Relaxed structures from a DFT study of HNMe2 adsorbed on bare β-Mo2N(001)

They can include metastable forms and reference structures, such as a clean host or a free molecule. Learned potentials proposed many of the starting structures, and made any amorphous part.

A slab (C2H7Mo64N33), relaxed in r2SCAN+rVV10 with the first 48 atoms held:
106
Lattice="12.0144 0 0 0 12.0144 0 0 0 27" pbc="T T F"
Mo 3.004 0 5
Mo 9.011 0 5
Mo 0 3.004 5
Mo 6.007 3.004 5
Mo 3.004 6.007 5
Mo 9.011 6.007 5
Mo 0 9.011 5
Mo 6.007 9.011 5
N 4.505 1.502 5.111
N 10.513 1.502 5.111
N 1.502 4.505 5.111
N 7.509 4.505 5.111
N 4.505 7.509 5.111
N 10.513 7.509 5.111
N 1.502 10.513 5.111
N 7.509 10.513 5.111
Mo 0 0 5.221
Mo 6.007 0 5.221
Mo 3.004 3.004 5.221
Mo 9.011 3.004 5.221
Mo 0 6.007 5.221
Mo 6.007 6.007 5.221
Mo 3.004 9.011 5.221
Mo 9.011 9.011 5.221
Mo 1.502 1.502 6.975
Mo 7.509 1.502 6.975
Mo 4.505 4.505 6.975
Mo 10.513 4.505 6.975
Mo 1.502 7.509 6.975
Mo 7.509 7.509 6.975
Mo 4.505 10.513 6.975
Mo 10.513 10.513 6.975
N 3.004 0 7.085
N 9.011 0 7.085
N 0 3.004 7.085
N 6.007 3.004 7.085
N 3.004 6.007 7.085
N 9.011 6.007 7.085
N 0 9.011 7.085
N 6.007 9.011 7.085
Mo 4.505 1.502 7.196
Mo 10.513 1.502 7.196
Mo 1.502 4.505 7.196
Mo 7.509 4.505 7.196
Mo 4.505 7.509 7.196
Mo 10.513 7.509 7.196
Mo 1.502 10.513 7.196
Mo 7.509 10.513 7.196
N 4.506 10.512 9.032
N 1.504 1.499 9.083
N 7.504 1.497 9.079
N 4.505 4.505 9.08
N 10.513 4.506 9.086
N 1.508 7.513 9.08
N 7.506 7.51 9.08
N 10.512 10.512 9.077
Mo 12.013 0.007 9.183
Mo 3 3.002 9.188
Mo 9.005 2.998 9.19
Mo 0.007 6.013 9.191
Mo 6.008 6.009 9.189
Mo 3.022 9.027 9.174
Mo 9.01 9.008 9.184
Mo 5.99 11.998 9.17
Mo 9.011 0 9.304
Mo 0 3.004 9.31
Mo 6.007 3.004 9.304
Mo 3.004 6.006 9.305
Mo 9.012 6.008 9.308
Mo 6 9.023 9.322
Mo 12.013 9.009 9.303
Mo 3.016 12.003 9.322
Mo 4.515 1.517 10.971
Mo 10.518 1.501 10.97
Mo 1.503 4.5 10.97
Mo 7.507 4.512 10.97
Mo 4.495 7.492 10.967
Mo 10.507 7.51 10.971
Mo 1.476 10.505 10.966
Mo 7.524 10.522 10.97
Mo 1.517 1.487 11.072
Mo 7.541 1.533 11.066
Mo 4.508 4.502 11.069
Mo 10.513 4.505 11.073
Mo 1.47 7.481 11.069
Mo 7.507 7.518 11.067
Mo 4.508 10.509 11.13
Mo 10.514 10.511 11.067
N 6.026 0.014 11.302
N 2.981 9.004 11.309
N 12.009 0.004 11.364
N 3.003 3.005 11.369
N 9.021 3.016 11.38
N 6.009 6.009 11.37
N 12.003 5.995 11.38
N 9.013 9.011 11.367
N 4.399 10.465 13.43
H 3.403 10.656 13.534
H 4.019 8.398 13.594
H 4.826 0.484 13.773
H 5.71 8.885 13.854
C 4.67 9.152 14.044
H 6.198 11.404 13.968
C 5.13 11.521 14.15
H 4.488 9.175 15.124
H 4.935 11.466 15.226

A slab (C2H7Mo64N33), relaxed in r2SCAN+rVV10 with the first 48 atoms held:
106
Lattice="12.0144 0 0 0 12.0144 0 0 0 27" pbc="T T F"
Mo 3.004 0 5
Mo 9.011 0 5
Mo 0 3.004 5
Mo 6.007 3.004 5
Mo 3.004 6.007 5
Mo 9.011 6.007 5
Mo 0 9.011 5
Mo 6.007 9.011 5
N 4.505 1.502 5.111
N 10.513 1.502 5.111
N 1.502 4.505 5.111
N 7.509 4.505 5.111
N 4.505 7.509 5.111
N 10.513 7.509 5.111
N 1.502 10.513 5.111
N 7.509 10.513 5.111
Mo 0 0 5.221
Mo 6.007 0 5.221
Mo 3.004 3.004 5.221
Mo 9.011 3.004 5.221
Mo 0 6.007 5.221
Mo 6.007 6.007 5.221
Mo 3.004 9.011 5.221
Mo 9.011 9.011 5.221
Mo 1.502 1.502 6.975
Mo 7.509 1.502 6.975
Mo 4.505 4.505 6.975
Mo 10.513 4.505 6.975
Mo 1.502 7.509 6.975
Mo 7.509 7.509 6.975
Mo 4.505 10.513 6.975
Mo 10.513 10.513 6.975
N 3.004 0 7.085
N 9.011 0 7.085
N 0 3.004 7.085
N 6.007 3.004 7.085
N 3.004 6.007 7.085
N 9.011 6.007 7.085
N 0 9.011 7.085
N 6.007 9.011 7.085
Mo 4.505 1.502 7.196
Mo 10.513 1.502 7.196
Mo 1.502 4.505 7.196
Mo 7.509 4.505 7.196
Mo 4.505 7.509 7.196
Mo 10.513 7.509 7.196
Mo 1.502 10.513 7.196
Mo 7.509 10.513 7.196
N 4.505 10.514 9.032
N 1.505 1.501 9.081
N 7.503 1.498 9.08
N 4.506 4.506 9.08
N 10.512 4.505 9.086
N 1.507 7.513 9.079
N 7.507 7.511 9.083
N 10.514 10.513 9.077
Mo 0.001 0.003 9.185
Mo 3.003 3.002 9.188
Mo 9.004 2.997 9.191
Mo 0.006 6.012 9.19
Mo 6.011 6.009 9.188
Mo 3.021 9.028 9.171
Mo 9.012 9.004 9.182
Mo 5.989 11.999 9.174
Mo 9.013 0.002 9.303
Mo -0.001 3.003 9.309
Mo 6.007 3.004 9.305
Mo 3.003 6.006 9.304
Mo 9.011 6.007 9.309
Mo 0 9.011 9.304
Mo 5.995 9.022 9.321
Mo 3.011 12.002 9.323
Mo 4.516 1.519 10.967
Mo 10.518 1.501 10.971
Mo 1.504 4.499 10.97
Mo 7.508 4.511 10.971
Mo 4.496 7.494 10.971
Mo 10.507 7.51 10.97
Mo 1.487 10.503 10.971
Mo 7.535 10.521 10.965
Mo 1.504 1.493 11.067
Mo 7.54 1.529 11.069
Mo 4.503 4.507 11.069
Mo 10.513 4.506 11.072
Mo 1.47 7.478 11.067
Mo 7.495 7.523 11.072
Mo 4.505 10.513 11.129
Mo 10.512 10.514 11.067
N 6.029 0.007 11.311
N 2.985 8.997 11.305
N 12.012 0 11.367
N 3.002 3.001 11.37
N 9.022 3.015 11.38
N 6.008 6.006 11.369
N 12.005 5.995 11.381
N 9.016 9.008 11.364
N 4.638 10.54 13.426
H 5.646 10.417 13.516
H 4.882 0.611 13.612
H 4.359 8.479 13.745
H 3.23 0.012 13.88
H 2.915 9.472 13.973
C 3.991 9.428 14.14
C 4.287 11.825 14.059
H 4.481 11.801 15.137
H 4.197 9.479 15.214

A slab (C2H7Mo64N33), relaxed in r2SCAN+rVV10 with the first 48 atoms held:
106
Lattice="12.0144 0 0 0 12.0144 0 0 0 27" pbc="T T F"
Mo 3.004 0 5
Mo 9.011 0 5
Mo 0 3.004 5
Mo 6.007 3.004 5
Mo 3.004 6.007 5
Mo 9.011 6.007 5
Mo 0 9.011 5
Mo 6.007 9.011 5
N 4.505 1.502 5.111
N 10.513 1.502 5.111
N 1.502 4.505 5.111
N 7.509 4.505 5.111
N 4.505 7.509 5.111
N 10.513 7.509 5.111
N 1.502 10.513 5.111
N 7.509 10.513 5.111
Mo 0 0 5.221
Mo 6.007 0 5.221
Mo 3.004 3.004 5.221
Mo 9.011 3.004 5.221
Mo 0 6.007 5.221
Mo 6.007 6.007 5.221
Mo 3.004 9.011 5.221
Mo 9.011 9.011 5.221
Mo 1.502 1.502 6.975
Mo 7.509 1.502 6.975
Mo 4.505 4.505 6.975
Mo 10.513 4.505 6.975
Mo 1.502 7.509 6.975
Mo 7.509 7.509 6.975
Mo 4.505 10.513 6.975
Mo 10.513 10.513 6.975
N 3.004 0 7.085
N 9.011 0 7.085
N 0 3.004 7.085
N 6.007 3.004 7.085
N 3.004 6.007 7.085
N 9.011 6.007 7.085
N 0 9.011 7.085
N 6.007 9.011 7.085
Mo 4.505 1.502 7.196
Mo 10.513 1.502 7.196
Mo 1.502 4.505 7.196
Mo 7.509 4.505 7.196
Mo 4.505 7.509 7.196
Mo 10.513 7.509 7.196
Mo 1.502 10.513 7.196
Mo 7.509 10.513 7.196
N 1.5 1.5 9.03
N 7.509 1.502 9.079
N 4.5 4.5 9.083
N 10.515 4.503 9.079
N 1.502 7.509 9.079
N 7.51 7.51 9.086
N 4.503 10.516 9.079
N 10.517 10.517 9.08
Mo 0.015 0.015 9.174
Mo 2.985 2.985 9.182
Mo 9.011 3.007 9.184
Mo 6.003 6.003 9.191
Mo 12.012 6.006 9.187
Mo 3.006 9.011 9.184
Mo 9.018 9.018 9.19
Mo 6.006 12.013 9.187
Mo 2.993 0.011 9.325
Mo 9.012 0.001 9.305
Mo 0.01 2.993 9.325
Mo 6.005 3 9.305
Mo 3 6.005 9.305
Mo 9.009 6.007 9.308
Mo 0.001 9.012 9.305
Mo 6.007 9.01 9.308
Mo 4.528 1.512 10.967
Mo 10.496 1.489 10.969
Mo 1.511 4.529 10.967
Mo 7.513 4.504 10.97
Mo 4.504 7.513 10.97
Mo 10.512 7.503 10.971
Mo 1.489 10.496 10.969
Mo 7.503 10.512 10.971
Mo 1.515 1.515 11.127
Mo 7.515 1.501 11.069
Mo 4.533 4.534 11.07
Mo 10.511 4.503 11.066
Mo 1.501 7.515 11.069
Mo 7.507 7.507 11.072
Mo 4.503 10.511 11.065
Mo 10.486 10.487 11.07
N 3.023 3.022 11.327
N 12.005 12.005 11.323
N 9.011 3.005 11.368
N 6.018 6.018 11.381
N 12.012 6.008 11.37
N 3.005 9.011 11.368
N 9 9 11.376
N 6.008 12.012 11.37
N 1.497 1.49 13.418
H 0.783 0.781 13.582
H 3.016 0.049 13.657
H 0.079 3.028 13.652
H 3.546 1.736 13.803
H 1.773 3.531 13.819
C 2.749 1.029 14.051
C 1.051 2.744 14.054
H 2.648 0.983 15.141
H 0.991 2.638 15.143

A slab (C2H7Mo64N33), relaxed in rev-vdW-DF2 with the first 48 atoms held:
106
Lattice="12.0456 0 0 0 12.0456 0 0 0 27.0702" pbc="T T F"
Mo 3.012 0 5.013
Mo 9.034 0 5.013
Mo 0 3.012 5.013
Mo 6.023 3.012 5.013
Mo 3.012 6.023 5.013
Mo 9.034 6.023 5.013
Mo 0 9.034 5.013
Mo 6.023 9.034 5.013
N 4.517 1.506 5.124
N 10.54 1.506 5.124
N 1.506 4.517 5.124
N 7.529 4.517 5.124
N 4.517 7.529 5.124
N 10.54 7.529 5.124
N 1.506 10.54 5.124
N 7.529 10.54 5.124
Mo 0 0 5.235
Mo 6.023 0 5.235
Mo 3.012 3.012 5.235
Mo 9.034 3.012 5.235
Mo 0 6.023 5.235
Mo 6.023 6.023 5.235
Mo 3.012 9.034 5.235
Mo 9.034 9.034 5.235
Mo 1.506 1.506 6.993
Mo 7.529 1.506 6.993
Mo 4.517 4.517 6.993
Mo 10.54 4.517 6.993
Mo 1.506 7.529 6.993
Mo 7.529 7.529 6.993
Mo 4.517 10.54 6.993
Mo 10.54 10.54 6.993
N 3.012 0 7.103
N 9.034 0 7.103
N 0 3.012 7.103
N 6.023 3.012 7.103
N 3.012 6.023 7.103
N 9.034 6.023 7.103
N 0 9.034 7.103
N 6.023 9.034 7.103
Mo 4.517 1.506 7.215
Mo 10.54 1.506 7.215
Mo 1.506 4.517 7.215
Mo 7.529 4.517 7.215
Mo 4.517 7.529 7.215
Mo 10.54 7.529 7.215
Mo 1.506 10.54 7.215
Mo 7.529 10.54 7.215
N 1.508 1.504 9.107
N 7.524 1.502 9.106
N 4.518 4.518 9.105
N 10.539 4.517 9.11
N 1.51 7.532 9.106
N 7.526 7.531 9.108
N 4.516 10.541 9.059
N 10.541 10.54 9.103
Mo 0.001 0.003 9.207
Mo 3.01 3.01 9.209
Mo 9.029 3.006 9.212
Mo 0.004 6.026 9.211
Mo 6.026 6.025 9.21
Mo 3.027 9.049 9.2
Mo 9.035 9.028 9.204
Mo 6.008 12.032 9.198
Mo 9.036 0.002 9.324
Mo -0.001 3.011 9.328
Mo 6.021 3.011 9.325
Mo 3.012 6.023 9.325
Mo 9.034 6.023 9.329
Mo 0.001 9.036 9.325
Mo 6.012 9.045 9.341
Mo 3.018 12.034 9.342
Mo 4.527 1.524 11.004
Mo 10.544 1.506 11.011
Mo 1.507 4.513 11.009
Mo 7.529 4.521 11.01
Mo 4.509 7.513 11.007
Mo 10.536 7.529 11.01
Mo 1.49 10.533 11.01
Mo 7.552 10.548 11.005
Mo 1.507 1.5 11.1
Mo 7.552 1.527 11.103
Mo 4.516 4.515 11.102
Mo 10.54 4.519 11.104
Mo 1.48 7.503 11.101
Mo 7.522 7.539 11.104
Mo 10.54 10.541 11.1
Mo 4.518 10.534 11.161
N 6.038 0.008 11.338
N 2.994 9.022 11.338
N 12.043 0.001 11.385
N 3.009 3.01 11.387
N 9.043 3.021 11.395
N 6.024 6.021 11.387
N 12.038 6.013 11.397
N 9.04 9.032 11.382
N 4.683 10.539 13.455
H 5.708 10.607 13.525
H 4.539 0.593 13.698
H 4.806 8.444 13.707
H 3.192 9.147 14.004
H 3.024 11.738 13.974
C 4.269 9.3 14.146
C 4.111 11.724 14.134
H 4.495 9.354 15.225
H 4.328 11.706 15.217

A slab (C2H7Mo64N33), relaxed in vdW-DF2 with the first 48 atoms held:
106
Lattice="12.3616 0 0 0 12.3616 0 0 0 27.7803" pbc="T T F"
Mo 3.091 0 5.144
Mo 9.271 0 5.144
Mo 0 3.091 5.144
Mo 6.181 3.091 5.144
Mo 3.091 6.181 5.144
Mo 9.271 6.181 5.144
Mo 0 9.271 5.144
Mo 6.181 9.271 5.144
N 4.635 1.545 5.259
N 10.817 1.545 5.259
N 1.545 4.635 5.259
N 7.726 4.635 5.259
N 4.635 7.726 5.259
N 10.817 7.726 5.259
N 1.545 10.817 5.259
N 7.726 10.817 5.259
Mo 0 0 5.372
Mo 6.181 0 5.372
Mo 3.091 3.091 5.372
Mo 9.271 3.091 5.372
Mo 0 6.181 5.372
Mo 6.181 6.181 5.372
Mo 3.091 9.271 5.372
Mo 9.271 9.271 5.372
Mo 1.545 1.545 7.177
Mo 7.726 1.545 7.177
Mo 4.635 4.635 7.177
Mo 10.817 4.635 7.177
Mo 1.545 7.726 7.177
Mo 7.726 7.726 7.177
Mo 4.635 10.817 7.177
Mo 10.817 10.817 7.177
N 3.091 0 7.29
N 9.271 0 7.29
N 0 3.091 7.29
N 6.181 3.091 7.29
N 3.091 6.181 7.29
N 9.271 6.181 7.29
N 0 9.271 7.29
N 6.181 9.271 7.29
Mo 4.635 1.545 7.404
Mo 10.817 1.545 7.404
Mo 1.545 4.635 7.404
Mo 7.726 4.635 7.404
Mo 4.635 7.726 7.404
Mo 10.817 7.726 7.404
Mo 1.545 10.817 7.404
Mo 7.726 10.817 7.404
N 4.637 10.818 9.309
N 1.549 1.541 9.359
N 7.718 1.538 9.358
N 4.636 4.636 9.357
N 10.814 4.633 9.367
N 1.554 7.734 9.366
N 7.722 7.73 9.359
N 10.817 10.817 9.357
Mo 6.164 12.345 9.444
Mo 0.002 0.004 9.459
Mo 3.087 3.089 9.458
Mo 9.262 3.081 9.467
Mo 0.004 6.185 9.465
Mo 6.184 6.183 9.459
Mo 3.115 9.296 9.468
Mo 9.27 9.267 9.458
Mo 9.27 0 9.614
Mo 0.001 3.092 9.618
Mo 6.181 3.09 9.614
Mo 3.09 6.181 9.614
Mo 9.273 6.182 9.618
Mo 0 9.27 9.614
Mo 6.17 9.283 9.639
Mo 3.102 12.351 9.639
Mo 10.826 1.543 11.319
Mo 4.653 1.564 11.316
Mo 1.546 4.63 11.318
Mo 7.724 4.645 11.319
Mo 4.621 7.695 11.313
Mo 10.811 7.727 11.318
Mo 1.514 10.802 11.313
Mo 7.745 10.835 11.316
Mo 1.551 1.547 11.409
Mo 7.765 1.584 11.412
Mo 4.635 4.628 11.409
Mo 10.819 4.638 11.415
Mo 1.513 7.694 11.414
Mo 7.727 7.732 11.409
Mo 10.808 10.816 11.408
Mo 4.615 10.797 11.477
N 6.194 0.013 11.633
N 12.36 0.001 11.692
N 3.089 3.091 11.694
N 9.288 3.107 11.709
N 6.182 6.18 11.692
N 12.35 6.169 11.71
N 3.063 9.244 11.668
N 9.271 9.27 11.694
N 4.692 10.885 13.851
H 5.394 11.621 13.962
H 6.188 9.399 14.119
H 3.136 12.309 14.115
H 4.524 8.833 14.362
H 2.65 10.62 14.358
C 5.218 9.658 14.538
C 3.44 11.352 14.535
H 5.311 9.823 15.617
H 3.599 11.454 15.614
